Relaxed surfaces of Hf3CN2 (Immm)

Miller indices refer to the conventional cell with roughly a = 3.2 Å, b = 4.6 Å, c = 9.7 Å. A slab's termination, or an adsorbate's site, needn't be the most stable one. Unless it was free, the lattice is the bulk crystal's, which may come from another functional.

A (010) slab (4 C, 12 Hf and 8 N atoms), relaxed in RPBE:
24
Lattice="3.2613 0 0 0 9.8031 0 0 0 21.9032" pbc="T T F"
C 1.631 4.902 7.446
N 1.631 1.597 7.498
N 1.631 8.206 7.498
Hf 0 0 7.629
Hf 0 3.295 7.602
Hf 0 6.508 7.602
N 0 3.277 9.709
N 0 6.526 9.709
C 0 0 9.765
Hf 1.631 4.902 9.838
Hf 1.631 1.598 9.865
Hf 1.631 8.205 9.865
Hf 0 3.303 12.039
Hf 0 6.5 12.039
Hf 0 0 12.065
C 1.631 4.902 12.138
N 1.631 1.625 12.194
N 1.631 8.178 12.194
Hf 1.631 1.606 14.301
Hf 1.631 4.902 14.274
Hf 1.631 8.197 14.301
N 0 3.304 14.405
N 0 6.499 14.405
C 0 0 14.458

A (010) slab with C added as an adsorbate (9 C, 24 Hf and 16 N atoms), relaxed in RPBE with the first 24 atoms held:
49
Lattice="6.5226 0 0 0 9.8031 0 0 0 21.9032" pbc="T T F"
N 1.631 1.597 6.248
N 4.892 1.597 6.248
C 1.631 4.902 6.196
C 4.892 4.902 6.196
N 1.631 8.206 6.248
N 4.892 8.206 6.248
Hf 0 0 6.379
Hf 3.261 0 6.379
Hf 0 3.295 6.352
Hf 3.261 3.295 6.352
Hf 0 6.508 6.352
Hf 3.261 6.508 6.352
C 0 0 8.515
C 3.261 0 8.515
N 0 3.277 8.459
N 3.261 3.277 8.459
N 0 6.526 8.459
N 3.261 6.526 8.459
Hf 1.631 1.598 8.615
Hf 4.892 1.598 8.615
Hf 1.631 4.902 8.588
Hf 4.892 4.902 8.588
Hf 1.631 8.205 8.615
Hf 4.892 8.205 8.615
Hf 3.261 0 10.81
Hf 0 3.292 10.798
Hf 3.261 3.293 10.797
Hf 0 6.51 10.798
Hf 3.261 6.509 10.797
Hf 0 0 10.885
N 1.642 1.64 10.943
N 4.88 1.64 10.943
C 1.625 4.901 10.894
C 4.898 4.901 10.895
N 1.642 8.163 10.943
N 4.88 8.163 10.943
C 0 -0.001 12.958
Hf 1.627 4.901 13.029
Hf 4.896 4.901 13.029
Hf 1.636 1.603 13.134
Hf 4.887 1.603 13.134
N 0 3.317 13.142
N 0 6.485 13.142
Hf 1.636 8.199 13.133
Hf 4.887 8.199 13.134
C 3.262 0 13.195
N 3.261 3.28 13.165
N 3.261 6.522 13.165
C 6.519 0 14.353

A (103) slab (4 C, 12 Hf and 8 N atoms), relaxed in RPBE:
24
Lattice="4.6021 0 0 -2.3011 6.925 0 0 0 21.975" pbc="T T F"
N 2.301 0.009 7.533
C 0 2.338 7.472
N 2.301 4.629 7.524
Hf 0 0.032 7.638
Hf 2.301 2.323 7.645
Hf 0 4.612 7.653
C 0 0.016 9.784
N 2.301 2.331 9.772
N 0 4.626 9.765
Hf 2.301 0.019 9.892
Hf 0 2.299 9.878
Hf 2.301 4.654 9.891
Hf 2.301 2.349 12.097
Hf 0 4.629 12.083
Hf 2.301 6.919 12.084
N 2.301 0.022 12.21
N 0 2.318 12.203
C 2.301 4.632 12.191
Hf 2.301 0.037 14.322
Hf 0 2.325 14.33
Hf 2.301 4.616 14.337
N 0 4.639 14.442
N 0 0.019 14.451
C 2.301 2.311 14.503

A (103) slab with C added as an adsorbate (9 C, 24 Hf and 16 N atoms), relaxed in RPBE with the first 24 atoms held:
49
Lattice="2.3011 6.925 0 -9.2042 0 0 0 0 21.975" pbc="T T F"
C -4.602 2.338 6.222
C 0 2.338 6.222
N -6.903 0.009 6.283
N -2.301 0.009 6.283
N -6.903 4.629 6.274
N -2.301 4.629 6.274
Hf -4.602 0.032 6.388
Hf 0 0.032 6.388
Hf -6.903 2.323 6.395
Hf -2.301 2.323 6.395
Hf -4.602 4.612 6.403
Hf 0 4.612 6.403
C -4.602 0.016 8.534
C 0 0.016 8.534
N -6.903 2.331 8.522
N -2.301 2.331 8.522
N -4.602 4.626 8.515
N 0 4.626 8.515
Hf -6.903 0.019 8.642
Hf -2.301 0.019 8.642
Hf -4.602 2.299 8.628
Hf 0 2.299 8.628
Hf -6.903 4.654 8.641
Hf -2.301 4.654 8.641
Hf -9.192 0.001 10.833
Hf -4.613 0.004 10.841
Hf -4.601 4.637 10.842
Hf 0 4.626 10.846
Hf -6.901 2.348 10.932
Hf -2.304 2.348 10.863
N -2.302 0.025 10.981
N -4.586 2.32 10.976
N -0.017 2.335 10.976
C -2.299 4.634 10.952
C -6.905 4.652 10.954
N -4.601 6.922 10.977
C -6.903 2.327 12.996
Hf -2.3 0.034 13.09
Hf -2.303 4.62 13.101
N -4.593 0.018 13.19
N -0.011 0.001 13.19
Hf -6.902 0.05 13.192
Hf -4.608 2.32 13.188
Hf 0.006 2.321 13.185
Hf -6.9 4.626 13.158
N -0.003 4.642 13.189
N -4.597 4.663 13.196
C -2.3 2.313 13.256
C -6.901 2.22 14.396
